Relaxed point defects in Sr2Si5N8 (Cc)

Each is one defect in a periodic cell, named by the atoms that it adds and removes. Nearby atoms may have rearranged, and its site needn't be the most stable one. Unless it was free, the lattice is the bulk crystal's, which may come from another functional.

Si in place of one N atom (N47Si31Sr12, charge +2, atomic moments summing to 0.4 μB), loosely relaxed in r2SCAN:
90
Lattice="-3.7224 0 9.0213 -7.2899 -8.5483 0.0351 7.2899 -8.5483 -0.0351" pbc="T T T"
Sr -0.004 -9.92 0.012
N 1.671 -6.078 0.008
Si 3.516 -11.373 0.488
Si 3.352 -5.765 0.527
Si -3.707 -8.507 0.553
Si 0.199 -6.907 0.874
Si -2.615 -5.686 1.044
Si -2.682 -11.463 1.09
Si 4.678 -8.56 1.06
N -3.809 -12.782 1.385
N 3.711 -9.96 1.478
N -3.487 -9.948 1.547
N 3.816 -7.104 1.503
N -3.495 -4.265 1.537
N -3.528 -7.072 1.575
N -0.966 -5.686 1.68
Sr 0.923 -12.833 1.815
Sr -6.291 -9.875 1.891
N 6.137 -8.591 1.883
N -1.282 -11.6 2.014
N 0.947 -9.943 2.388
N -6.377 -6.77 2.387
N 0.9 -3.77 2.401
Si -4.774 -12.609 2.83
Si 2.587 -9.897 2.781
Si -4.761 -6.948 2.834
Si -0.473 -16.076 3.109
Si -0.502 -10.571 3.131
Si -0.389 -4.656 3.056
Si 3.901 -6.925 3.226
Si -3.309 -9.766 3.281
Si -3.392 -4.101 3.281
Sr 0.556 -7.92 3.633
N 2.865 -5.568 3.726
N -1.787 -3.915 3.749
N -1.807 -15.239 3.831
N 2.906 -11.327 3.788
N -1.682 -9.421 3.755
N 3.086 -8.471 3.806
N -4.389 -8.439 3.778
N -4.106 -11.284 3.862
N -4.216 -5.588 3.879
Sr -1.849 -1.393 4.336
N 0.094 -11.474 4.449
N -7.12 -8.533 4.383
Sr -2.11 -6.95 4.378
N 0.149 -5.628 4.364
Sr -1.943 -12.859 4.472
Si 1.66 -11.417 5.027
Si 1.707 -5.621 5.03
Si -5.599 -8.57 5.058
Si -4.466 -11.343 5.611
Si 2.878 -8.518 5.576
Si -4.537 -5.654 5.62
N -5.453 -9.989 6.041
N 1.89 -9.935 5.991
N 1.841 -7.126 5.954
N -5.398 -12.783 6.074
N -5.336 -7.143 6.096
N -5.46 -4.276 6.082
Sr -0.888 -4.27 6.268
N -3.027 -11.376 6.449
Sr -0.954 -10.035 6.443
N 4.337 -8.515 6.352
Sr -8.153 -7.156 6.41
N -3.058 -5.665 6.465
N -0.91 -7.464 6.716
N -1 -13.221 6.925
N -8.216 -10.359 6.946
Si 0.682 -7.264 7.277
Si -6.667 -4.409 7.338
Si -6.578 -10.138 7.365
Si -2.337 -6.866 7.469
Si -2.383 -12.437 7.645
Si 2.034 -10.098 7.742
Si -9.574 -9.534 7.65
Si -5.29 -12.992 7.821
Si -5.223 -7.234 7.859
N 0.969 -11.442 8.209
N 0.762 -5.721 8.168
N -3.711 -13.334 8.341
N -6.222 -8.627 8.296
N 1.24 -8.594 8.324
N -6.077 -5.743 8.348
N -3.662 -1.781 8.321
N -5.993 -11.463 8.403
Sr -3.743 -4.153 8.718
Sr -3.743 -15.755 8.91
N -1.75 -11.41 8.873
N -8.941 -8.488 8.865

Si in place of one N atom (N47Si31Sr12, charge +4, atomic moments summing to 0.5 μB), loosely relaxed in r2SCAN:
90
Lattice="-3.7224 0 9.0213 -7.2899 -8.5483 0.0351 7.2899 -8.5483 -0.0351" pbc="T T T"
N 1.69 -6.082 0.076
Si 3.531 -11.384 0.489
Si -3.736 -8.518 0.568
Si 3.42 -5.756 0.576
Si 0.21 -6.863 0.777
Si -2.694 -11.452 1.083
Si 4.69 -8.573 1.07
Si -2.62 -5.724 1.055
N -3.79 -12.783 1.411
N -3.509 -9.954 1.55
N 3.718 -9.965 1.474
N 3.825 -7.115 1.515
N -3.448 -4.283 1.529
N -3.534 -7.086 1.587
N -0.928 -5.808 1.689
Sr 0.92 -12.842 1.832
Sr -6.297 -9.88 1.901
N 6.142 -8.597 1.897
N -1.267 -11.568 1.964
N 0.925 -9.845 2.336
N -6.379 -6.765 2.398
N 0.897 -3.807 2.378
Si -4.775 -12.617 2.844
Si 2.577 -9.872 2.756
Si -4.771 -6.954 2.843
Si -0.472 -16.072 3.116
Si -0.512 -10.541 3.09
Si -0.37 -4.686 3.071
Si 3.899 -6.932 3.243
Si -3.322 -9.772 3.281
Si -3.388 -4.102 3.268
N 2.891 -11.326 3.745
Sr 0.535 -7.942 3.739
N 2.861 -5.576 3.735
N -1.778 -3.941 3.726
N -1.81 -15.237 3.838
N -1.694 -9.421 3.751
N 3.072 -8.47 3.808
N -4.394 -8.444 3.781
N -4.119 -11.287 3.869
N -4.205 -5.589 3.89
Sr -1.866 -1.374 4.308
Sr -1.933 -12.848 4.447
N 0.115 -11.457 4.385
N -7.121 -8.52 4.401
Sr -2.139 -6.973 4.37
N 0.145 -5.645 4.386
Si 1.665 -11.414 5.003
Si 1.712 -5.63 5.043
Si -5.598 -8.588 5.052
Si -4.461 -11.35 5.619
Si 2.87 -8.524 5.577
Si -4.531 -5.636 5.618
N 1.88 -9.94 5.983
N 1.808 -7.142 5.966
N -5.403 -12.786 6.075
N -5.442 -9.987 6.057
N -5.267 -7.161 6.105
N -5.462 -4.275 6.068
Sr -0.837 -4.144 6.187
Sr -0.932 -10.106 6.425
N 4.321 -8.501 6.352
Sr -8.21 -7.147 6.365
N -3.025 -11.379 6.467
N -3.05 -5.618 6.505
N -0.963 -7.518 6.783
N -0.982 -13.218 6.915
N -8.221 -10.317 6.925
Si 0.683 -7.286 7.307
Si -6.657 -4.403 7.335
Si -6.592 -10.137 7.358
Si -2.188 -6.64 7.48
Si -9.581 -9.515 7.645
Si -2.377 -12.46 7.65
Si 2.035 -10.097 7.736
Si -5.298 -12.992 7.819
Si -5.338 -7.253 7.823
N 0.987 -11.453 8.212
N 0.734 -5.725 8.162
N -3.723 -13.33 8.348
N -6.239 -8.634 8.312
N 1.239 -8.603 8.331
N -3.664 -1.762 8.317
N -6.032 -11.472 8.39
N -6.041 -5.752 8.359
Sr -3.756 -4.062 8.773
Sr -3.739 -15.747 8.928
N -1.736 -11.443 8.885
N -8.954 -8.479 8.868
Sr -3.766 -10.061 8.983

Si in place of one N atom (N47Si31Sr12, charge -2, atomic moments summing to 0.4 μB), loosely relaxed in r2SCAN:
90
Lattice="-3.7224 0 9.0213 -7.2899 -8.5483 0.0351 7.2899 -8.5483 -0.0351" pbc="T T T"
Sr -0.062 -10.172 0.086
Si 3.518 -11.373 0.528
Si 3.506 -5.693 0.521
Si -3.838 -8.554 0.59
Si -2.633 -11.439 1.129
Si 4.636 -8.552 1.071
Si -2.628 -5.722 1.12
N -3.64 -12.799 1.521
N 3.663 -9.931 1.515
N -3.675 -7.071 1.537
N 3.729 -7.112 1.541
N -3.521 -9.99 1.568
N -3.523 -4.234 1.577
Sr 0.849 -7.116 1.843
Sr 0.977 -12.793 1.945
N 6.106 -8.52 1.864
N -1.199 -11.474 2.016
Sr -6.395 -9.943 1.968
N -1.178 -5.63 1.956
N 0.925 -3.866 2.384
N 0.898 -9.61 2.461
N -6.424 -6.695 2.477
Si -4.746 -12.635 2.857
Si 2.537 -9.792 2.852
Si -4.786 -6.93 2.878
Si -0.502 -16.061 3.135
Si -0.448 -4.629 3.119
Si -0.498 -10.378 3.181
Si -3.382 -9.788 3.297
Si 3.91 -6.92 3.272
Si -3.345 -4.06 3.311
N -4.515 -8.513 3.666
N 2.869 -5.584 3.744
N 2.842 -11.3 3.771
N -1.804 -9.469 3.833
N -1.755 -3.738 3.843
N -1.805 -15.189 3.85
N -4.144 -11.312 3.89
N 3.139 -8.443 3.865
N -4.134 -5.566 3.861
Sr -1.921 -7.045 4.34
N 0.183 -5.701 4.307
N 0.108 -11.389 4.42
N -7.203 -8.607 4.35
Sr -1.902 -12.795 4.476
Sr -1.935 -1.362 4.479
Si -5.657 -8.577 5.007
Si 1.691 -5.715 5.024
Si 1.643 -11.406 5.067
Si -4.502 -11.385 5.632
Si 2.853 -8.516 5.61
Si -4.494 -5.669 5.618
N -5.381 -7.114 5.838
N -5.612 -10.083 5.969
N 1.904 -9.95 6.04
N 1.959 -7.1 6.043
N -5.387 -12.855 6.096
N -5.497 -4.296 6.066
Sr -0.85 -4.299 6.306
N -3.026 -11.471 6.423
Sr -1.056 -9.837 6.437
N 4.306 -8.543 6.441
N -3.009 -5.463 6.429
Sr -8.039 -7.196 6.515
N -0.74 -7.231 6.678
N -0.965 -13.271 6.963
N -8.318 -10.438 7.017
Si -3.643 -8.244 7
Si 0.784 -7.228 7.312
Si -6.673 -10.17 7.369
Si -2.183 -6.663 7.448
Si -6.615 -4.485 7.393
Si -2.326 -12.449 7.655
Si -2.372 -1.059 7.695
Si -5.217 -13.004 7.842
Si 2.01 -10.159 7.778
N 0.953 -11.479 8.245
N -6.514 -8.671 8.245
N 1.221 -8.627 8.344
N 1.04 -5.782 8.322
N -3.647 -13.286 8.406
N -6.013 -11.499 8.409
N -6.014 -5.798 8.428
N -3.717 -1.908 8.372
Si -5.138 -7.543 8.551
Sr -3.765 -4.336 8.837
Sr -3.767 -15.703 8.942
N -1.729 -11.412 8.889
N -1.741 -5.758 8.855
N -9.114 -8.602 9.011

Si in place of one Sr atom (N48Si31Sr11, charge +2), loosely relaxed in r2SCAN:
90
Lattice="-3.7224 0 9.0213 -7.2899 -8.5483 0.0351 7.2899 -8.5483 -0.0351" pbc="T T T"
Si 0.477 -15.569 0.535
Si 3.47 -5.679 0.515
Si 3.579 -11.383 0.561
Si -3.838 -8.463 0.569
Si 4.706 -8.438 0.904
Si -2.646 -11.432 1.106
Si -2.568 -5.699 1.115
N -0.894 -16.508 1.356
N -3.636 -12.793 1.546
N -3.642 -9.956 1.526
N 3.861 -9.899 1.537
N 3.734 -7.12 1.513
N -3.559 -7.076 1.554
N -3.467 -4.259 1.596
N -1.19 -11.364 1.934
Sr -6.418 -9.985 1.933
Sr 0.918 -7.111 1.879
N -1.119 -5.681 1.932
Sr 1 -12.654 2.056
N -6.278 -6.657 2.254
N 0.951 -9.617 2.405
N 0.912 -3.845 2.444
Si 2.603 -9.771 2.82
Si -4.753 -12.643 2.888
Si -4.648 -6.918 2.869
Si -0.454 -15.943 3.001
Si -0.481 -10.336 3.142
Si 3.895 -6.933 3.242
Si -0.456 -4.65 3.154
Si -3.396 -9.784 3.3
Si -3.336 -4.069 3.328
N -1.778 -15.188 3.748
N 2.856 -11.308 3.732
N 2.845 -5.622 3.743
N -1.817 -9.474 3.839
N -4.477 -8.45 3.755
N 3.164 -8.446 3.852
N -4.177 -5.589 3.893
N -1.77 -3.78 3.888
N -4.134 -11.311 3.959
N -7.172 -8.557 4.16
Sr -1.935 -12.759 4.445
N 0.116 -11.399 4.361
N 0.13 -5.68 4.382
Sr -1.88 -7.062 4.454
Sr -1.923 -1.414 4.579
Si 1.653 -11.422 5.026
Si -5.693 -8.605 5.014
Si 1.653 -5.767 5.031
Si 2.779 -8.532 5.582
Si -4.523 -5.695 5.632
Si -4.528 -11.445 5.712
N -5.595 -10.061 6.025
N 1.926 -10.018 6.025
N -5.469 -7.174 6.04
N 1.746 -7.212 5.968
N -5.514 -4.327 6.028
N -5.324 -12.96 6.144
N 4.261 -8.541 6.358
Sr -8.26 -7.137 6.401
Sr -0.959 -10.049 6.453
N -3.077 -5.693 6.467
Sr -0.903 -4.347 6.46
N -3.156 -11.538 6.71
N -0.96 -13.252 6.925
N -1.023 -7.524 6.885
N -8.328 -10.295 7.212
Si 0.621 -7.331 7.285
Si -6.647 -10.18 7.442
Si -6.614 -4.472 7.37
Si -2.385 -6.76 7.643
Si -2.481 -0.91 7.704
Si -2.287 -12.597 7.787
Si 2.011 -10.165 7.763
Si -5.277 -7.337 7.802
Si -5.189 -13.215 7.879
N 0.965 -11.51 8.235
N 1.114 -8.719 8.241
N 0.892 -5.837 8.23
N -6.406 -8.623 8.294
N -3.702 -7.663 8.324
N -5.964 -11.575 8.401
N -6.018 -5.807 8.39
N -3.719 -1.836 8.439
N -3.552 -13.863 8.544
Sr -3.748 -10.044 8.947
N -1.787 -5.731 8.892
Sr -3.763 -4.311 8.903
N -1.729 -11.505 9
N -9.251 -8.197 8.984

Si in place of one Sr atom (N48Si31Sr11, charge +1, atomic moments summing to 0.6 μB), loosely relaxed in r2SCAN:
90
Lattice="-3.7224 0 9.0213 -7.2899 -8.5483 0.0351 7.2899 -8.5483 -0.0351" pbc="T T T"
N -5.498 -8.431 0.054
Si 3.561 -11.35 0.532
Si 3.508 -5.68 0.509
Si -3.822 -8.509 0.597
Si 0.432 -15.967 0.662
Si 4.714 -8.504 0.965
Si -2.638 -11.425 1.101
Si -2.62 -5.702 1.107
N -3.619 -12.796 1.542
N -3.606 -7.083 1.548
N 3.791 -7.118 1.518
N -3.591 -9.964 1.551
N 3.829 -9.918 1.554
N 6.36 -8.276 1.557
N -3.525 -4.254 1.567
Sr 0.934 -12.755 1.814
N -1.18 -11.379 1.922
Sr 0.923 -7.101 1.882
N -1.17 -5.713 1.935
Sr -6.361 -10.084 2.043
N -6.321 -6.79 2.324
N 0.948 -9.599 2.391
N 0.91 -3.933 2.415
Si 2.587 -9.782 2.823
Si -4.747 -12.668 2.869
Si -4.672 -6.948 2.89
Si -0.474 -16.043 3.119
Si -0.458 -10.354 3.118
Si -0.477 -4.687 3.144
Si -3.371 -9.784 3.306
Si 3.906 -6.939 3.256
Si -3.367 -4.072 3.304
N 2.862 -11.302 3.741
N 2.854 -5.623 3.745
N -1.779 -15.207 3.805
N -1.787 -9.47 3.816
N -4.458 -8.46 3.793
N -4.181 -11.292 3.894
N 3.159 -8.447 3.858
N -4.189 -5.597 3.89
N -1.786 -3.795 3.853
N 0.129 -11.407 4.341
N -7.176 -8.592 4.304
Sr -1.922 -12.736 4.421
N 0.128 -5.704 4.377
Sr -1.884 -7.07 4.465
Sr -1.947 -1.426 4.577
Si 1.654 -11.425 5.015
Si 1.658 -5.737 5.035
Si -5.671 -8.588 5.069
Si 2.788 -8.524 5.599
Si -4.514 -5.683 5.638
Si -4.511 -11.382 5.652
N 1.915 -10.008 6.025
N 1.779 -7.18 5.983
N -5.498 -4.313 6.041
N -5.357 -12.868 6.088
N -5.567 -10.028 6.052
N -5.456 -7.145 6.059
Sr -0.897 -9.998 6.413
N 4.263 -8.572 6.392
N -3.054 -11.347 6.488
Sr -8.312 -7.1 6.484
N -3.059 -5.697 6.464
Sr -0.896 -4.35 6.458
N -0.975 -13.179 6.903
N -0.98 -7.498 6.913
N -8.328 -10.334 7.139
Si 0.674 -7.297 7.321
Si -6.666 -10.163 7.419
Si -6.634 -4.443 7.362
Si -2.331 -12.407 7.67
Si -2.364 -6.754 7.655
Si -2.46 -0.993 7.705
Si -5.201 -13.075 7.837
Si 2.03 -10.17 7.767
Si -5.29 -7.318 7.812
N 0.99 -11.506 8.248
N 0.927 -5.774 8.217
N 1.183 -8.693 8.286
N -6.431 -8.606 8.284
N -3.71 -7.628 8.339
N -3.621 -13.306 8.408
N -6.025 -11.511 8.39
N -6.056 -5.798 8.386
N -3.708 -1.91 8.419
N -1.696 -11.345 8.889
Sr -3.776 -10.038 8.911
N -1.763 -5.734 8.907
Sr -3.783 -4.345 8.902

One Sr vacancy (N96Si60Sr23, charge -2), relaxed in r2SCAN:
179
Lattice="-3.5674 8.5483 -8.9862 -3.5674 -8.5483 -8.9862 -14.5797 0 0.0702" pbc="T T T"
Si -18.201 0.033 -17.382
Si -9.761 -0.024 -16.878
N -17.952 -1.396 -16.372
N -10.737 -1.39 -16.413
N -10.713 1.413 -16.436
N -8.267 0.012 -16.141
Sr -20.781 -1.388 -15.996
Sr -13.471 1.462 -16.05
N -6.21 1.831 -15.59
N -13.52 -1.024 -15.504
Si -11.878 -1.237 -15.096
Si -19.174 1.609 -15.074
Si -7.594 1.018 -14.887
Si -14.899 -1.812 -14.796
Si -10.5 1.608 -14.693
Si -17.802 -1.209 -14.626
N -8.916 1.897 -14.269
N -11.596 -2.759 -14.19
N -11.575 2.928 -14.185
N -16.213 -0.933 -14.087
N -18.844 0.115 -14.145
N -11.297 0.106 -14.073
N -18.576 2.959 -14.052
N -18.59 -2.736 -14.049
N -6.941 -0.113 -13.785
N -14.306 -2.869 -13.575
N -14.295 2.843 -13.562
Sr -16.35 1.484 -13.512
Sr -9.008 -1.243 -13.412
Sr -8.97 4.132 -13.353
Si -12.778 -2.872 -12.902
Si -5.518 -0.01 -12.947
Si -12.763 2.82 -12.898
Si -18.929 -2.809 -12.305
Si -11.616 0.025 -12.323
Si -18.924 2.857 -12.307
N -12.623 -4.312 -11.918
N -5.23 -4.288 -11.934
N -12.552 -1.439 -11.903
N -5.342 -1.45 -11.946
N -12.624 1.392 -11.908
N -5.208 1.394 -11.948
N -5.337 4.224 -11.945
N -12.51 4.255 -11.888
Sr -8.055 -4.295 -11.573
N -10.168 -5.686 -11.524
N -17.459 -2.827 -11.489
Sr -15.336 -1.453 -11.535
N -10.201 0.007 -11.461
N -17.451 2.88 -11.49
Sr -15.341 4.238 -11.537
N -10.18 5.743 -11.461
N -15.394 -4.663 -11.008
N -8.106 -1.855 -11.01
N -15.398 1.035 -10.998
N -8.117 3.933 -10.984
Si -13.759 -4.449 -10.596
Si -6.482 -1.589 -10.622
Si -13.76 1.247 -10.592
Si -6.495 4.041 -10.627
Si -13.761 6.946 -10.604
Si -9.475 -6.729 -10.33
Si -16.77 -3.87 -10.288
Si -9.45 -1.009 -10.306
Si -16.785 1.824 -10.286
Si -9.47 4.689 -10.271
Si -12.371 -7.317 -10.161
Si -5.088 -4.466 -10.19
Si -12.353 -1.619 -10.163
Si -5.138 1.223 -10.21
Si -5.089 6.91 -10.2
Si -12.376 4.091 -10.141
N -6.158 -5.799 -9.724
N -13.452 -2.935 -9.687
N -6.138 -0.122 -9.673
N -13.46 2.77 -9.685
N -6.149 5.595 -9.709
N -10.792 -7.609 -9.617
N -13.158 -5.798 -9.579
N -18.081 -4.758 -9.586
N -5.869 -2.96 -9.609
N -10.787 -1.938 -9.619
N -13.156 -0.099 -9.581
N -18.11 0.959 -9.583
N -5.847 2.752 -9.588
N -10.811 3.844 -9.557
N -13.179 5.606 -9.574
N -18.077 6.629 -9.609
Sr -10.801 1.398 -9.187
Sr -3.627 -7.182 -9.102
N -8.87 -5.684 -9.11
Sr -10.907 -4.325 -9.051
N -16.161 -2.83 -9.06
Sr -3.647 -1.463 -9.085
N -16.169 2.863 -9.053
Sr -3.647 4.215 -9.087
N -8.896 -0.094 -8.977
N -8.877 5.74 -9.04
Sr -10.92 7.068 -9.043
Si -7.345 -5.68 -8.432
Si -14.631 -2.814 -8.394
Si -7.344 0.012 -8.417
Si -14.639 2.882 -8.392
Si -7.33 5.728 -8.418
Si -6.189 -2.878 -7.862
Si -6.194 2.827 -7.863
Si -13.479 -5.714 -7.835
Si -13.469 -0.007 -7.844
Si -13.491 5.689 -7.83
N -14.462 -7.085 -7.411
N -14.381 -4.251 -7.39
N -7.183 -4.25 -7.446
N -14.468 -1.381 -7.403
N -7.074 -1.422 -7.394
N -14.385 1.447 -7.39
N -7.177 1.455 -7.43
N -14.478 4.316 -7.401
N -7.086 4.294 -7.411
N -4.716 -2.859 -7.069
Sr -9.916 -1.406 -7.075
N -12.018 -5.703 -7.013
Sr -17.217 -4.248 -7.026
N -12.013 -0.001 -7.023
Sr -17.218 1.463 -7.037
N -4.743 2.843 -7.017
Sr -9.91 4.315 -7.05
N -12.03 5.699 -7.009
N -2.672 -1.035 -6.551
N -2.667 4.661 -6.57
N -9.933 -3.898 -6.522
N -9.946 1.835 -6.52
Si -8.294 -4.1 -6.105
Si -15.618 -1.242 -6.086
Si -8.315 1.608 -6.118
Si -15.619 4.464 -6.083
Si -11.32 -4.666 -5.811
Si -4.054 -1.846 -5.841
Si -11.324 1.042 -5.83
Si -4.048 3.9 -5.835
Si -6.923 -1.245 -5.666
Si -14.229 1.626 -5.65
Si -6.924 4.495 -5.672
Si -14.227 -4.076 -5.646
N -15.305 -2.759 -5.17
N -8.007 0.086 -5.199
N -15.305 2.945 -5.169
N -12.641 -3.779 -5.112
N -7.697 -2.764 -5.075
N -5.345 -0.935 -5.126
N -15.016 0.107 -5.069
N -12.646 1.92 -5.112
N -7.714 2.959 -5.096
N -5.348 4.809 -5.129
N -3.445 -2.892 -4.624
Sr -12.768 -1.359 -4.555
N -10.729 0.001 -4.589
Sr -5.48 1.479 -4.577
N -3.442 2.85 -4.611
Sr -12.788 4.34 -4.538
Si -1.92 -2.898 -3.951
Si -1.914 2.829 -3.95
Si -9.201 -0.029 -3.923
Si -8.058 2.873 -3.364
Si -8.04 -2.829 -3.343
Si -15.352 0.015 -3.33
N -1.668 -1.451 -2.961
N -1.761 1.387 -2.972
N -9.054 -1.463 -2.935
N -8.959 1.409 -2.915
Sr -4.479 -1.492 -2.586
Sr -11.773 1.391 -2.564
N -13.885 0.015 -2.516
N -4.54 1.028 -2.069
N -11.822 -1.812 -2.042
Si -2.906 1.234 -1.656
Si -13.197 -1.031 -1.314
N -9.882 -0.087 -0.703
N -2.326 -0.121 -0.655
N -12.587 0.012 -0.091
